Relaxed surfaces of Gd3CuO6 (P-1)

Miller indices refer to the conventional cell with roughly a = 3.7 Å, b = 5.5 Å, c = 6.9 Å, alpha = 91.2°, beta = 102.3°, gamma = 91.4°. A slab's termination, or an adsorbate's site, needn't be the most stable one. Unless it was free, the lattice is the bulk crystal's, which may come from another functional.

A (111) slab (10 Cu, 30 Gd and 60 O atoms), relaxed in r2SCAN+U with the first 34 atoms held:
100
Lattice="8.4317 0 0 4.0793 12.5466 0 0 0 28.5555" pbc="T T F"
Gd 2.073 4.684 12.293
Gd 8.328 10.958 12.293
Cu 1.502 1.239 12.52
Cu 7.758 7.513 12.52
Gd 7.187 4.068 12.747
Gd 5.011 10.341 12.747
O 8.48 2.128 13.21
O 5.675 2.437 13.243
O 6.304 8.401 13.21
O 3.499 8.71 13.243
O 2.602 2.56 13.28
O 8.857 8.833 13.28
Gd 6.846 0.52 13.784
Gd 4.67 6.793 13.784
O 8.914 4.754 14.289
O 5.841 4.877 14.326
O 6.738 11.027 14.289
O 3.665 11.15 14.326
O 3.036 5.186 14.359
O 9.291 11.459 14.359
Gd 4.328 3.246 14.822
Gd 10.584 9.519 14.822
Cu 10.013 6.074 15.049
Cu 7.837 12.348 15.049
Gd 1.011 2.629 15.276
Gd 7.267 8.903 15.276
O 2.304 0.69 15.739
O 8.56 6.963 15.739
O 7.931 0.998 15.772
O 4.857 1.122 15.808
O 5.755 7.272 15.772
O 2.681 7.395 15.808
Gd 6.925 5.355 16.313
Gd 4.749 11.629 16.313
Gd 4.89 0.431 7.848
Gd 2.714 6.704 7.848
O 9.531 5.272 8.11
O 7.355 11.545 8.11
O 3.818 4.97 8.305
O 10.073 11.243 8.305
Gd 2.129 3.428 9.01
Gd 8.385 9.701 9.01
O 3.492 1.517 9.131
O 9.747 7.79 9.131
O 0.624 1.607 9.174
O 6.879 7.88 9.174
O 6.328 1.31 9.412
O 4.151 7.584 9.412
Gd 8.265 6.184 9.752
Gd 6.089 12.458 9.752
Cu 7.657 2.597 9.911
Cu 5.481 8.871 9.911
Gd 4.873 5.492 10.224
Gd 11.128 11.765 10.224
O 6.284 3.674 10.607
O 8.899 3.953 10.618
O 4.108 9.947 10.607
O 6.722 10.226 10.617
O 3.411 3.804 10.767
O 9.667 10.077 10.767
Gd 4.717 1.949 11.169
Gd 10.972 8.223 11.169
O 2.976 0.4 11.732
O 6.684 6.182 11.739
O 9.232 6.673 11.732
O 4.508 12.456 11.739
O 3.589 6.261 11.811
O 9.844 12.534 11.811
O 8.12 3.435 16.841
O 5.294 3.738 16.807
O 5.944 9.708 16.841
O 11.55 10.012 16.807
O 2.697 3.312 16.918
O 8.952 9.585 16.918
Gd 6.552 1.787 17.349
Gd 4.376 8.061 17.349
Cu 3.872 4.644 17.585
Cu 10.127 10.917 17.585
Gd 3.27 1.146 17.97
Gd 9.526 7.419 17.97
O 5.1 5.957 18.107
O 11.356 12.23 18.107
O 2.433 5.52 18.277
O 8.688 11.793 18.277
O 8.018 5.724 18.386
O 5.842 11.997 18.386
Gd 9.36 3.86 18.62
Gd 7.183 10.134 18.62
O 4.973 2.089 19.117
O 2.797 8.362 19.117
O 1.719 1.934 19.369
O 7.975 8.207 19.369
O 7.544 2.391 19.456
O 5.368 8.664 19.456
Gd 0.257 0.276 19.741
Gd 6.512 6.55 19.741
Cu 6.02 3.194 20.012
Cu 3.844 9.467 20.012
O 6.467 4.645 20.868
O 4.29 10.918 20.868

A (12-3) slab (8 Cu, 24 Gd and 48 O atoms), relaxed in r2SCAN+U with the first 30 atoms held:
80
Lattice="8.7254 0 0 -1.4837 9.1269 0 0 0 28.4371" pbc="T T F"
O 2.243 3.953 12.12
Cu 1.834 0.504 12.235
O -0.059 6.182 12.35
O 0.394 1.536 12.728
Gd -0.207 3.833 12.825
O 6.371 4.385 13.042
Gd 5.896 6.645 13.075
O 5.421 8.906 13.107
Gd 4.758 0.33 13.325
O 4.156 2.627 13.421
O 3.126 7.108 13.8
Cu 2.716 3.659 13.915
O 2.307 0.21 14.029
O 1.277 4.69 14.408
Gd 0.675 6.988 14.504
O 7.253 7.539 14.722
Gd 8.262 0.673 14.754
O 7.787 2.933 14.787
Gd 5.64 3.485 15.004
O 5.038 5.782 15.101
O 5.492 1.135 15.479
Cu 3.599 6.813 15.594
O 3.189 3.364 15.709
O 2.159 7.845 16.087
Gd 3.041 1.015 16.184
O 0.894 1.567 16.401
Gd 0.419 3.827 16.434
O -0.056 6.088 16.466
Gd 6.522 6.639 16.684
O 5.921 8.936 16.78
O 5.669 1.884 7.894
Gd 4.21 3.471 7.854
O 2.208 4.437 7.863
O 1.264 8.765 7.992
Gd 1.44 6.495 8.219
O -0.121 2.125 8.348
Gd 0.648 0.021 8.534
O -0.887 6.85 8.817
Cu 6.981 2.865 8.941
O 5.697 4.341 9.179
O 5.481 8.839 9.225
Gd 4.579 0.372 9.367
O 3.159 7.131 9.429
Gd 5.42 6.656 9.534
O 3.481 2.539 9.615
Gd 1.31 3.21 9.739
O 0.929 5.489 10.108
O 1.226 0.823 10.473
Cu -0.5 6.502 10.621
O 7.827 3.104 10.661
O 6.803 7.479 11.129
Gd 7.614 0.721 11.198
O 5.458 1.315 11.292
Gd 4.814 3.502 11.421
O 4.538 5.81 11.409
Gd 2.412 6.354 11.633
O 1.821 8.618 11.666
O 6.333 4.214 17.088
Cu 5.973 0.866 17.254
O 4.043 6.568 17.404
O 4.487 1.86 17.783
Gd 3.996 4.172 17.977
O 2.34 0.059 18.103
O 1.84 4.681 18.07
Gd 1.389 6.982 18.213
O -0.394 2.984 18.435
Gd 0.178 0.732 18.477
Cu 6.897 3.999 18.839
O 7.155 7.541 18.929
O 6.479 0.616 19.002
O 5.715 5.388 19.336
Gd 4.736 7.584 19.296
Gd 3.491 1.056 19.726
O 2.735 7.98 19.808
O 3.399 3.346 19.888
Cu 7.448 5.998 19.91
Gd 1.171 3.797 20.017
O 1.362 1.583 20.183
O 0.486 6.147 20.152
O 7.579 4.277 20.514
